Relaxed crystal structures

NdMnN2 (Pmmn), relaxed in r2SCAN:
{"group": "Pmmn", "origin": 2, "cell": {"a": 3.456, "b": 3.858, "c": 7.723}, "sites": [["Nd", "2a", 0.25, 0.25, 0.1657], ["Mn", "2a", 0.25, 0.25, 0.5889], ["N", "2a", 0.25, 0.25, 0.8512], ["N", "2b", 0.25, 0.75, 0.5719]]}

AcMnN2 (Pmmn), relaxed in r2SCAN:
{"group": "Pmmn", "origin": 2, "cell": {"a": 3.82, "b": 3.913, "c": 7.793}, "sites": [["Ac", "2a", 0.25, 0.25, 0.1781], ["Mn", "2a", 0.25, 0.25, 0.5808], ["N", "2a", 0.25, 0.25, 0.8455], ["N", "2b", 0.25, 0.75, 0.528]]}

AcMnN2 (I-42d), relaxed in r2SCAN:
{"group": "I-42d", "cell": {"a": 5.899, "c": 6.878}, "sites": [["Mn", "4a", 0, 0, 0], ["Ac", "4b", 0, 0, 0.5], ["N", "8d", 0.1642, 0.25, 0.125]]}

NdMnN2 (I-42d), relaxed in r2SCAN:
{"group": "I-42d", "cell": {"a": 5.7, "c": 6.655}, "sites": [["Mn", "4a", 0, 0, 0], ["Nd", "4b", 0, 0, 0.5], ["N", "8d", 0.1812, 0.25, 0.125]]}

AcMnN2 (P1), relaxed in r2SCAN:
{"group": "P1", "cell": {"a": 5.688, "b": 5.689, "c": 6.685, "alpha": 89.61, "beta": 89.75, "gamma": 62.32}, "sites": [["Mn", "1a", 0, 0, 0], ["Mn", "1a", 0.1825, 0.414, 0.6683], ["Mn", "1a", 0.58, 0.8156, 0.33], ["Ac", "1a", 0.238, 0.4084, 0.171], ["Ac", "1a", 0.5915, 0.7598, 0.8264], ["Ac", "1a", 0.9223, 0.0759, 0.4993], ["N", "1a", 0.1168, 0.747, 0.809], ["N", "1a", 0.2566, 0.8909, 0.1836], ["N", "1a", 0.452, 0.1011, 0.5389], ["N", "1a", 0.7174, 0.0019, 0.1192], ["N", "1a", 0.8963, 0.5511, 0.4583], ["N", "1a", 0.9967, 0.2843, 0.8795]]}

BaLa2Mn3N6 (C2), relaxed in r2SCAN:
{"group": "C2", "cell": {"a": 10.174, "b": 5.548, "c": 6.526, "beta": 88.95}, "sites": [["Mn", "2a", 0, 0, 0], ["Mn", "4c", 0.2102, 0.6172, 0.3297], ["Ba", "2b", 0, 0.0713, 0.5], ["La", "4c", 0.1682, 0.5891, 0.8374], ["N", "4c", 0.0642, 0.7267, 0.2022], ["N", "4c", 0.1669, 0.1082, 0.8771], ["N", "4c", 0.2286, 0.3379, 0.4798]]}

AcMnN2 (Cmce), relaxed in r2SCAN:
{"group": "Cmce", "cell": {"a": 5.583, "b": 11.674, "c": 7.396}, "sites": [["Ac", "8f", 0, 0.3268, 0.0735], ["Mn", "8f", 0, 0.0581, 0.1475], ["N", "8f", 0, 0.1074, 0.9009], ["N", "8e", 0.25, 0.1504, 0.25]]}

LaMnN2 (C2), relaxed in r2SCAN:
{"group": "C2", "cell": {"a": 9.483, "b": 5.749, "c": 6.534, "beta": 90.32}, "sites": [["La", "2a", 0, 0, 0], ["La", "4c", 0.1771, 0.49, 0.6697], ["Mn", "2b", 0, 0.0688, 0.5], ["Mn", "4c", 0.1971, 0.4608, 0.1682], ["N", "4c", 0.0697, 0.2568, 0.3099], ["N", "4c", 0.1433, 0.921, 0.6211], ["N", "4c", 0.2221, 0.7635, 0.0505]]}

AcMnN2 (C2), relaxed in r2SCAN:
{"group": "C2", "cell": {"a": 9.713, "b": 5.888, "c": 6.683, "beta": 90.15}, "sites": [["Ac", "2a", 0, 0, 0], ["Ac", "4c", 0.1765, 0.4929, 0.6716], ["Mn", "2b", 0, 0.076, 0.5], ["Mn", "4c", 0.1977, 0.4601, 0.1686], ["N", "4c", 0.0737, 0.2588, 0.3158], ["N", "4c", 0.1388, 0.9313, 0.6229], ["N", "4c", 0.2244, 0.7519, 0.0418]]}
